Relaxed surfaces of Al7C3N3 (P63mc)

Miller indices refer to the conventional cell with roughly a = 3.2 Å, c = 31.7 Å. A slab's termination, or an adsorbate's site, needn't be the most stable one. Unless it was free, the lattice is the bulk crystal's, which may come from another functional.

A (0001) slab with Cl added as an adsorbate (42 Al, 18 C, 1 Cl and 18 N atoms), relaxed in r2SCAN with the first 66 atoms held:
79
Lattice="0 5.5985 0 -4.8484 2.7993 0 0 0 43.943" pbc="T T F"
Al 0 0 5.745
Al -1.616 2.799 5.745
Al -3.232 5.599 5.745
C -3.232 1.866 6.027
C 0 1.866 6.027
C -1.616 4.665 6.027
Al -3.232 1.866 7.991
Al 0 1.866 7.991
Al -1.616 4.665 7.991
N 0 0 8.671
N -1.616 2.799 8.671
N -3.232 5.599 8.671
Al 0 0 10.506
Al -1.616 2.799 10.506
Al -3.232 5.599 10.506
N -3.232 1.866 11.16
N 0 1.866 11.16
N -1.616 4.665 11.16
Al -3.232 1.866 12.996
Al 0 1.866 12.996
Al -1.616 4.665 12.996
C 0 0 13.95
C -1.616 2.799 13.95
C -3.232 5.599 13.95
Al -1.616 0.933 14.962
Al -3.232 3.732 14.962
Al 0 3.732 14.962
N -1.616 0.933 16.77
N -3.232 3.732 16.77
N 0 3.732 16.77
Al 0 0 17.492
Al -1.616 2.799 17.492
Al -3.232 5.599 17.492
C 0 0 19.406
C -1.616 2.799 19.406
C -3.232 5.599 19.406
Al -1.616 0.933 19.804
Al -3.232 3.732 19.804
Al 0 3.732 19.804
Al 0 0 21.639
Al -1.616 2.799 21.639
Al -3.232 5.599 21.639
C -1.616 0.933 21.981
C -3.232 3.732 21.981
C 0 3.732 21.981
Al -1.616 0.933 23.925
Al -3.232 3.732 23.925
Al 0 3.732 23.925
N 0 0 24.599
N -1.616 2.799 24.599
N -3.232 5.599 24.599
Al 0 0 26.435
Al -1.616 2.799 26.435
Al -3.232 5.599 26.435
N -1.616 0.933 27.089
N -3.232 3.732 27.089
N 0 3.732 27.089
Al -1.616 0.933 28.925
Al -3.232 3.732 28.925
Al 0 3.732 28.925
C 0 0 29.879
C -1.616 2.799 29.879
C -3.232 5.599 29.879
Al -3.232 1.866 30.891
Al 0 1.866 30.891
Al -1.616 4.665 30.891
N -3.232 1.866 32.694
N 0 1.866 32.694
N -1.616 4.665 32.69
Al -1.616 2.816 33.429
Al -3.217 5.59 33.429
Al -0.014 5.59 33.428
C -1.616 2.825 35.356
C -3.21 5.586 35.356
C -0.022 5.586 35.356
Al -3.233 1.866 35.738
Al 0 1.866 35.738
Al -1.616 4.666 36.083
Cl -1.615 4.666 38.241

A (0001) slab with Cl added as an adsorbate (42 Al, 18 C, 1 Cl and 18 N atoms), relaxed in r2SCAN with the first 66 atoms held:
79
Lattice="0 5.5985 0 -4.8484 2.7993 0 0 0 43.943" pbc="T T F"
Al -3.232 1.866 5.809
Al 0 1.866 5.809
Al -1.616 4.665 5.809
C 0 0 6.09
C -1.616 2.799 6.09
C -3.232 5.599 6.09
Al 0 0 8.024
Al -1.616 2.799 8.024
Al -3.232 5.599 8.024
N -3.232 1.866 8.745
N 0 1.866 8.745
N -1.616 4.665 8.745
Al -3.232 1.866 10.552
Al 0 1.866 10.552
Al -1.616 4.665 10.552
C 0 0 11.564
C -1.616 2.799 11.564
C -3.232 5.599 11.564
Al -1.616 0.933 12.518
Al -3.232 3.732 12.518
Al 0 3.732 12.518
N -1.616 0.933 14.354
N -3.232 3.732 14.354
N 0 3.732 14.354
Al 0 0 15.008
Al -1.616 2.799 15.008
Al -3.232 5.599 15.008
N 0 0 16.844
N -1.616 2.799 16.844
N -3.232 5.599 16.844
Al -1.616 0.933 17.518
Al -3.232 3.732 17.518
Al 0 3.732 17.518
C -1.616 0.933 19.462
C -3.232 3.732 19.462
C 0 3.732 19.462
Al 0 0 19.804
Al -1.616 2.799 19.804
Al -3.232 5.599 19.804
Al -1.616 0.933 21.639
Al -3.232 3.732 21.639
Al 0 3.732 21.639
C 0 0 22.037
C -1.616 2.799 22.037
C -3.232 5.599 22.037
Al 0 0 23.951
Al -1.616 2.799 23.951
Al -3.232 5.599 23.951
N -1.616 0.933 24.673
N -3.232 3.732 24.673
N 0 3.732 24.673
Al -1.616 0.933 26.481
Al -3.232 3.732 26.481
Al 0 3.732 26.481
C 0 0 27.493
C -1.616 2.799 27.493
C -3.232 5.599 27.493
Al -3.232 1.866 28.447
Al 0 1.866 28.447
Al -1.616 4.665 28.447
N -3.232 1.866 30.283
N 0 1.866 30.283
N -1.616 4.665 30.283
Al 0 0 30.937
Al -1.616 2.799 30.937
Al -3.232 5.599 30.937
N 0 0 32.77
N -1.616 2.799 32.761
N -3.232 5.598 32.77
Al -3.216 1.875 33.454
Al -0.016 1.875 33.454
Al -1.616 4.647 33.454
C -3.202 1.884 35.416
C -0.032 1.884 35.416
C -1.617 4.629 35.416
Al -3.233 5.598 35.792
Al -0.001 5.598 35.792
Al -1.616 2.799 36.185
Cl -1.616 2.799 38.336

A (0001) slab (42 Al, 18 C and 18 N atoms), relaxed in r2SCAN with the first 66 atoms held:
78
Lattice="0 5.5985 0 -4.8484 2.7993 0 0 0 43.943" pbc="T T F"
Al 0 0 5.745
Al -1.616 2.799 5.745
Al -3.232 5.599 5.745
C -3.232 1.866 6.027
C 0 1.866 6.027
C -1.616 4.665 6.027
Al -3.232 1.866 7.991
Al 0 1.866 7.991
Al -1.616 4.665 7.991
N 0 0 8.671
N -1.616 2.799 8.671
N -3.232 5.599 8.671
Al 0 0 10.506
Al -1.616 2.799 10.506
Al -3.232 5.599 10.506
N -3.232 1.866 11.16
N 0 1.866 11.16
N -1.616 4.665 11.16
Al -3.232 1.866 12.996
Al 0 1.866 12.996
Al -1.616 4.665 12.996
C 0 0 13.95
C -1.616 2.799 13.95
C -3.232 5.599 13.95
Al -1.616 0.933 14.962
Al -3.232 3.732 14.962
Al 0 3.732 14.962
N -1.616 0.933 16.77
N -3.232 3.732 16.77
N 0 3.732 16.77
Al 0 0 17.492
Al -1.616 2.799 17.492
Al -3.232 5.599 17.492
C 0 0 19.406
C -1.616 2.799 19.406
C -3.232 5.599 19.406
Al -1.616 0.933 19.804
Al -3.232 3.732 19.804
Al 0 3.732 19.804
Al 0 0 21.639
Al -1.616 2.799 21.639
Al -3.232 5.599 21.639
C -1.616 0.933 21.981
C -3.232 3.732 21.981
C 0 3.732 21.981
Al -1.616 0.933 23.925
Al -3.232 3.732 23.925
Al 0 3.732 23.925
N 0 0 24.599
N -1.616 2.799 24.599
N -3.232 5.599 24.599
Al 0 0 26.435
Al -1.616 2.799 26.435
Al -3.232 5.599 26.435
N -1.616 0.933 27.089
N -3.232 3.732 27.089
N 0 3.732 27.089
Al -1.616 0.933 28.925
Al -3.232 3.732 28.925
Al 0 3.732 28.925
C 0 0 29.879
C -1.616 2.799 29.879
C -3.232 5.599 29.879
Al -3.232 1.866 30.891
Al 0 1.866 30.891
Al -1.616 4.665 30.891
N -3.232 1.866 32.704
N 0 1.866 32.704
N -1.616 4.665 32.704
Al 0 0 33.422
Al -1.616 2.799 33.423
Al -3.232 5.599 33.423
C 0 0 35.357
C -1.616 2.799 35.358
C -3.232 5.598 35.358
Al -3.233 1.866 35.638
Al 0 1.866 35.638
Al -1.616 4.666 35.637

A (0001) slab (14 Al, 6 C and 6 N atoms), relaxed in RPBE with the first 13 atoms held:
26
Lattice="3.2733 0 0 -1.6367 2.8348 0 0 0 44.3221" pbc="T T F"
Al 0 0 5.752
C 1.637 0.945 6.024
Al 1.637 0.945 8.018
N 0 0 8.704
Al 0 0 10.567
N 1.637 0.945 11.223
Al 1.637 0.945 13.086
C 0 0 14.053
Al 0 1.89 15.077
N 0 1.89 16.911
Al 0 0 17.635
C 0 0 19.576
Al 0 1.89 19.976
Al 0 0 21.845
C 0 1.89 22.189
Al 0 1.89 24.159
N 0 0 24.839
Al 0 0 26.702
N 0 1.89 27.36
Al 0 1.89 29.221
C 0 0 30.192
Al 1.637 0.945 31.21
N 1.637 0.945 33.048
Al 0 0 33.772
C 0 0 35.738
Al 1.637 0.945 36.006

A (0001) slab with O added as an adsorbate (56 Al, 24 C, 24 N and 1 O atoms), relaxed in RPBE with the first 52 atoms held:
105
Lattice="6.5467 0 0 -3.2733 5.6696 0 0 0 44.3221" pbc="T T F"
Al 0 0 5.752
Al 3.273 0 5.752
Al -1.637 2.835 5.752
Al 1.637 2.835 5.752
C 1.637 0.945 6.024
C 4.91 0.945 6.024
C 0 3.78 6.024
C 3.273 3.78 6.024
Al 1.637 0.945 8.018
Al 4.91 0.945 8.018
Al 0 3.78 8.018
Al 3.273 3.78 8.018
N 0 0 8.704
N 3.273 0 8.704
N -1.637 2.835 8.704
N 1.637 2.835 8.704
Al 0 0 10.567
Al 3.273 0 10.567
Al -1.637 2.835 10.567
Al 1.637 2.835 10.567
N 1.637 0.945 11.223
N 4.91 0.945 11.223
N 0 3.78 11.223
N 3.273 3.78 11.223
Al 1.637 0.945 13.086
Al 4.91 0.945 13.086
Al 0 3.78 13.086
Al 3.273 3.78 13.086
C 0 0 14.053
C 3.273 0 14.053
C -1.637 2.835 14.053
C 1.637 2.835 14.053
Al 0 1.89 15.077
Al 3.273 1.89 15.077
Al -1.637 4.725 15.077
Al 1.637 4.725 15.077
N 0 1.89 16.911
N 3.273 1.89 16.911
N -1.637 4.725 16.911
N 1.637 4.725 16.911
Al 0 0 17.635
Al 3.273 0 17.635
Al -1.637 2.835 17.635
Al 1.637 2.835 17.635
C 0 0 19.576
C 3.273 0 19.576
C -1.637 2.835 19.576
C 1.637 2.835 19.576
Al 0 1.89 19.976
Al 3.273 1.89 19.976
Al -1.637 4.725 19.976
Al 1.637 4.725 19.976
Al -1.635 2.834 21.845
Al 1.638 2.834 21.845
Al -3.272 5.669 21.845
Al 0.001 5.669 21.845
C 0.001 1.889 22.19
C 3.275 1.889 22.19
C -1.635 4.724 22.189
C 1.638 4.724 22.19
Al 0 1.89 24.161
Al 3.273 1.89 24.16
Al -1.636 4.725 24.16
Al 1.637 4.724 24.161
N 0.001 0 24.841
N 3.273 0 24.84
N -1.637 2.835 24.84
N 1.637 2.835 24.841
Al -0.001 0.001 26.704
Al 3.272 0 26.703
Al -1.638 2.836 26.703
Al 1.635 2.836 26.704
N -0.002 1.89 27.36
N 3.273 1.89 27.361
N -1.637 4.725 27.366
N 1.635 4.726 27.36
Al -0.008 1.891 29.222
Al 3.277 1.888 29.222
Al -1.638 4.725 29.229
Al 1.631 4.731 29.222
C 3.273 0.003 30.199
C 6.544 0.002 30.194
C 1.63 2.839 30.182
C 4.907 2.834 30.199
Al 4.911 0.944 31.229
Al 1.635 0.961 31.202
Al 0.002 3.779 31.221
Al 3.258 3.773 31.202
N 1.633 0.965 33.035
N 3.254 3.773 33.035
N 4.922 0.938 33.073
N -0.011 3.786 33.06
Al -3.235 5.647 33.732
Al 3.237 0.01 33.762
Al 1.62 2.844 33.838
Al 4.883 2.861 33.762
C 6.332 0.124 35.629
C 3.136 0.036 35.708
C 4.81 2.936 35.708
C 1.566 2.875 35.843
Al 4.695 1.069 35.964
Al -0.082 3.827 36.04
Al 1.528 0.972 36.137
Al 3.196 3.861 36.137
O -2.888 5.447 37.065

A (0001) slab with O added as an adsorbate (56 Al, 24 C, 24 N and 1 O atoms), relaxed in RPBE with the first 52 atoms held:
105
Lattice="6.5467 0 0 -3.2733 5.6696 0 0 0 44.3221" pbc="T T F"
Al 1.637 0.945 5.813
Al 4.91 0.945 5.813
Al 0 3.78 5.813
Al 3.273 3.78 5.813
C 0 0 6.082
C 3.273 0 6.082
C -1.637 2.835 6.082
C 1.637 2.835 6.082
Al 0 0 8.047
Al 3.273 0 8.047
Al -1.637 2.835 8.047
Al 1.637 2.835 8.047
N 1.637 0.945 8.771
N 4.91 0.945 8.771
N 0 3.78 8.771
N 3.273 3.78 8.771
Al 1.637 0.945 10.609
Al 4.91 0.945 10.609
Al 0 3.78 10.609
Al 3.273 3.78 10.609
C 0 0 11.633
C 3.273 0 11.633
C -1.637 2.835 11.633
C 1.637 2.835 11.633
Al 0 1.89 12.6
Al 3.273 1.89 12.6
Al -1.637 4.725 12.6
Al 1.637 4.725 12.6
N 0 1.89 14.463
N 3.273 1.89 14.463
N -1.637 4.725 14.463
N 1.637 4.725 14.463
Al 0 0 15.119
Al 3.273 0 15.119
Al -1.637 2.835 15.119
Al 1.637 2.835 15.119
N 0 0 16.983
N 3.273 0 16.983
N -1.637 2.835 16.983
N 1.637 2.835 16.983
Al 0 1.89 17.661
Al 3.273 1.89 17.661
Al -1.637 4.725 17.661
Al 1.637 4.725 17.661
C 0 1.89 19.633
C 3.273 1.89 19.633
C -1.637 4.725 19.633
C 1.637 4.725 19.633
Al 0 0 19.976
Al 3.273 0 19.976
Al -1.637 2.835 19.976
Al 1.637 2.835 19.976
Al 0.001 1.891 21.846
Al 3.275 1.891 21.846
Al -1.635 4.725 21.846
Al 1.638 4.726 21.846
C 0.001 0.001 22.246
C 3.275 0.001 22.246
C -1.635 2.836 22.246
C 1.638 2.836 22.245
Al 0 0 24.188
Al 3.273 0 24.188
Al -1.637 2.835 24.188
Al 1.637 2.835 24.187
N 0 1.89 24.911
N 3.273 1.89 24.911
N -1.637 4.724 24.912
N 1.636 4.724 24.911
Al -0.001 1.889 26.746
Al 3.27 1.889 26.746
Al -1.638 4.724 26.747
Al 1.634 4.722 26.746
C 1.634 2.834 27.769
C 4.908 2.834 27.77
C -0.004 5.667 27.769
C 3.272 5.668 27.77
Al 1.635 0.946 28.744
Al 4.905 0.942 28.733
Al 0 3.778 28.744
Al 3.27 3.778 28.741
N 1.633 0.947 30.606
N 4.901 0.94 30.59
N 0 3.775 30.606
N 3.27 3.778 30.601
Al 6.534 0.003 31.25
Al 1.637 2.835 31.278
Al 4.907 2.822 31.25
Al -0.002 5.668 31.268
N 6.528 0.004 33.107
N 1.647 2.841 33.148
N 4.904 2.817 33.107
N -0.01 5.664 33.13
Al 1.612 0.919 33.8
Al -0.035 3.771 33.8
Al 3.31 3.801 33.771
Al 4.897 0.937 33.861
C 3.067 3.661 35.707
C 1.546 0.847 35.771
C -0.13 3.75 35.771
C 4.849 0.91 35.888
Al 1.427 2.714 36.017
Al -0.073 5.628 36.098
Al 4.817 2.817 36.208
Al 3.211 5.598 36.208
O 3.659 4.002 37.144

A (0001) slab with Cl added as an adsorbate (56 Al, 24 C, 1 Cl and 24 N atoms), relaxed in RPBE with the first 52 atoms held:
105
Lattice="6.5467 0 0 -3.2733 5.6696 0 0 0 44.3221" pbc="T T F"
Al 0 0 5.752
Al 3.273 0 5.752
Al -1.637 2.835 5.752
Al 1.637 2.835 5.752
C 1.637 0.945 6.024
C 4.91 0.945 6.024
C 0 3.78 6.024
C 3.273 3.78 6.024
Al 1.637 0.945 8.018
Al 4.91 0.945 8.018
Al 0 3.78 8.018
Al 3.273 3.78 8.018
N 0 0 8.704
N 3.273 0 8.704
N -1.637 2.835 8.704
N 1.637 2.835 8.704
Al 0 0 10.567
Al 3.273 0 10.567
Al -1.637 2.835 10.567
Al 1.637 2.835 10.567
N 1.637 0.945 11.223
N 4.91 0.945 11.223
N 0 3.78 11.223
N 3.273 3.78 11.223
Al 1.637 0.945 13.086
Al 4.91 0.945 13.086
Al 0 3.78 13.086
Al 3.273 3.78 13.086
C 0 0 14.053
C 3.273 0 14.053
C -1.637 2.835 14.053
C 1.637 2.835 14.053
Al 0 1.89 15.077
Al 3.273 1.89 15.077
Al -1.637 4.725 15.077
Al 1.637 4.725 15.077
N 0 1.89 16.911
N 3.273 1.89 16.911
N -1.637 4.725 16.911
N 1.637 4.725 16.911
Al 0 0 17.635
Al 3.273 0 17.635
Al -1.637 2.835 17.635
Al 1.637 2.835 17.635
C 0 0 19.576
C 3.273 0 19.576
C -1.637 2.835 19.576
C 1.637 2.835 19.576
Al 0 1.89 19.976
Al 3.273 1.89 19.976
Al -1.637 4.725 19.976
Al 1.637 4.725 19.976
Al 0 0 21.847
Al 3.273 0 21.847
Al -1.637 2.835 21.847
Al 1.637 2.835 21.847
C 0 1.89 22.188
C 3.273 1.89 22.188
C -1.637 4.725 22.188
C 1.637 4.725 22.188
Al 0 1.89 24.161
Al 3.273 1.89 24.161
Al -1.637 4.725 24.161
Al 1.637 4.725 24.161
N 0 0 24.837
N 3.273 0 24.837
N -1.637 2.835 24.837
N 1.637 2.835 24.837
Al 0 0 26.702
Al 3.273 0 26.702
Al -1.637 2.835 26.701
Al 1.637 2.835 26.702
N 0 1.89 27.356
N 3.273 1.89 27.356
N -1.637 4.725 27.356
N 1.637 4.725 27.356
Al -0.002 1.891 29.22
Al 3.275 1.891 29.22
Al -1.637 4.723 29.22
Al 1.637 4.725 29.22
C 3.274 0 30.184
C 6.546 0 30.184
C -1.637 2.835 30.183
C 1.637 2.836 30.184
Al 1.637 0.945 31.207
Al 4.91 0.945 31.218
Al 0 3.78 31.218
Al 3.274 3.78 31.218
N 1.637 0.945 33.036
N 4.91 0.948 33.05
N -0.003 3.778 33.05
N 3.276 3.778 33.05
Al 0.017 0.01 33.783
Al 3.256 0.01 33.783
Al -1.637 2.835 33.776
Al 1.637 2.815 33.783
C 0.021 0.012 35.737
C 3.252 0.012 35.737
C -1.637 2.835 35.749
C 1.637 2.81 35.737
Al 4.91 0.94 36.081
Al 0.004 3.782 36.081
Al 3.269 3.782 36.081
Al 1.637 0.945 36.464
Cl 1.637 0.945 38.666

A (0001) slab with Cl added as an adsorbate (56 Al, 24 C, 1 Cl and 24 N atoms), relaxed in RPBE with the first 52 atoms held:
105
Lattice="6.5467 0 0 -3.2733 5.6696 0 0 0 44.3221" pbc="T T F"
Al 1.637 0.945 5.813
Al 4.91 0.945 5.813
Al 0 3.78 5.813
Al 3.273 3.78 5.813
C 0 0 6.082
C 3.273 0 6.082
C -1.637 2.835 6.082
C 1.637 2.835 6.082
Al 0 0 8.047
Al 3.273 0 8.047
Al -1.637 2.835 8.047
Al 1.637 2.835 8.047
N 1.637 0.945 8.771
N 4.91 0.945 8.771
N 0 3.78 8.771
N 3.273 3.78 8.771
Al 1.637 0.945 10.609
Al 4.91 0.945 10.609
Al 0 3.78 10.609
Al 3.273 3.78 10.609
C 0 0 11.633
C 3.273 0 11.633
C -1.637 2.835 11.633
C 1.637 2.835 11.633
Al 0 1.89 12.6
Al 3.273 1.89 12.6
Al -1.637 4.725 12.6
Al 1.637 4.725 12.6
N 0 1.89 14.463
N 3.273 1.89 14.463
N -1.637 4.725 14.463
N 1.637 4.725 14.463
Al 0 0 15.119
Al 3.273 0 15.119
Al -1.637 2.835 15.119
Al 1.637 2.835 15.119
N 0 0 16.983
N 3.273 0 16.983
N -1.637 2.835 16.983
N 1.637 2.835 16.983
Al 0 1.89 17.661
Al 3.273 1.89 17.661
Al -1.637 4.725 17.661
Al 1.637 4.725 17.661
C 0 1.89 19.633
C 3.273 1.89 19.633
C -1.637 4.725 19.633
C 1.637 4.725 19.633
Al 0 0 19.976
Al 3.273 0 19.976
Al -1.637 2.835 19.976
Al 1.637 2.835 19.976
Al 0 1.89 21.846
Al 3.273 1.89 21.846
Al -1.637 4.725 21.846
Al 1.637 4.725 21.846
C 0 0 22.244
C 3.273 0 22.244
C -1.637 2.835 22.244
C 1.637 2.835 22.244
Al 0 0 24.188
Al 3.273 0 24.188
Al -1.637 2.835 24.188
Al 1.637 2.835 24.188
N 0 1.89 24.907
N 3.273 1.89 24.907
N -1.637 4.725 24.907
N 1.637 4.725 24.906
Al 0 1.89 26.745
Al 3.274 1.89 26.745
Al -1.637 4.724 26.745
Al 1.637 4.725 26.743
C 0 0 27.761
C 3.273 0 27.761
C -1.637 2.835 27.761
C 1.637 2.835 27.761
Al 1.637 0.945 28.742
Al 4.91 0.943 28.741
Al 0.002 3.781 28.741
Al 3.272 3.781 28.741
N 1.637 0.945 30.597
N 4.91 0.943 30.595
N 0.001 3.78 30.595
N 3.272 3.78 30.595
Al 0 0 31.269
Al 3.273 0 31.269
Al -1.637 2.835 31.256
Al 1.637 2.835 31.269
N 0.001 0.001 33.125
N 3.272 0.001 33.125
N -1.637 2.835 33.108
N 1.637 2.834 33.125
Al 1.637 0.945 33.809
Al 4.91 0.964 33.814
Al -0.017 3.77 33.814
Al 3.29 3.77 33.814
C 1.637 0.945 35.806
C 4.91 0.971 35.799
C -0.023 3.767 35.799
C 3.296 3.767 35.799
Al 0.005 0.003 36.138
Al 3.268 0.003 36.138
Al 1.637 2.829 36.138
Al -1.637 2.835 36.57
Cl -1.637 2.835 38.76

A (0001) slab (56 Al, 24 C and 24 N atoms), relaxed in RPBE with the first 52 atoms held:
104
Lattice="6.5467 0 0 -3.2733 5.6696 0 0 0 44.3221" pbc="T T F"
Al 0 0 5.752
Al 3.273 0 5.752
Al -1.637 2.835 5.752
Al 1.637 2.835 5.752
C 1.637 0.945 6.024
C 4.91 0.945 6.024
C 0 3.78 6.024
C 3.273 3.78 6.024
Al 1.637 0.945 8.018
Al 4.91 0.945 8.018
Al 0 3.78 8.018
Al 3.273 3.78 8.018
N 0 0 8.704
N 3.273 0 8.704
N -1.637 2.835 8.704
N 1.637 2.835 8.704
Al 0 0 10.567
Al 3.273 0 10.567
Al -1.637 2.835 10.567
Al 1.637 2.835 10.567
N 1.637 0.945 11.223
N 4.91 0.945 11.223
N 0 3.78 11.223
N 3.273 3.78 11.223
Al 1.637 0.945 13.086
Al 4.91 0.945 13.086
Al 0 3.78 13.086
Al 3.273 3.78 13.086
C 0 0 14.053
C 3.273 0 14.053
C -1.637 2.835 14.053
C 1.637 2.835 14.053
Al 0 1.89 15.077
Al 3.273 1.89 15.077
Al -1.637 4.725 15.077
Al 1.637 4.725 15.077
N 0 1.89 16.911
N 3.273 1.89 16.911
N -1.637 4.725 16.911
N 1.637 4.725 16.911
Al 0 0 17.635
Al 3.273 0 17.635
Al -1.637 2.835 17.635
Al 1.637 2.835 17.635
C 0 0 19.576
C 3.273 0 19.576
C -1.637 2.835 19.576
C 1.637 2.835 19.576
Al 0 1.89 19.976
Al 3.273 1.89 19.976
Al -1.637 4.725 19.976
Al 1.637 4.725 19.976
Al 0 0 21.845
Al 3.273 0 21.845
Al -1.637 2.835 21.845
Al 1.637 2.835 21.845
C 0 1.89 22.189
C 3.273 1.89 22.189
C -1.637 4.725 22.189
C 1.637 4.725 22.189
Al 0 1.89 24.159
Al 3.273 1.89 24.159
Al -1.637 4.725 24.159
Al 1.637 4.725 24.159
N 0 0 24.84
N 3.273 0 24.84
N -1.637 2.835 24.84
N 1.637 2.835 24.84
Al 0 0 26.702
Al 3.273 0 26.702
Al -1.637 2.835 26.702
Al 1.637 2.835 26.702
N 0 1.89 27.361
N 3.273 1.89 27.361
N -1.637 4.725 27.361
N 1.637 4.725 27.361
Al 0 1.89 29.222
Al 3.274 1.89 29.222
Al -1.637 4.724 29.222
Al 1.637 4.725 29.222
C 0 0 30.192
C 3.273 0 30.192
C -1.637 2.835 30.192
C 1.637 2.835 30.192
Al 1.637 0.945 31.211
Al 4.91 0.945 31.211
Al 0 3.78 31.211
Al 3.273 3.78 31.211
N 1.637 0.945 33.048
N 4.91 0.945 33.048
N 0 3.78 33.048
N 3.273 3.78 33.048
Al 0 0 33.773
Al 3.273 0 33.773
Al -1.637 2.835 33.773
Al 1.637 2.835 33.773
C 0 0 35.738
C 3.273 0 35.738
C -1.637 2.835 35.738
C 1.637 2.835 35.738
Al 1.637 0.945 36.006
Al 4.91 0.945 36.006
Al 0 3.78 36.006
Al 3.273 3.78 36.006
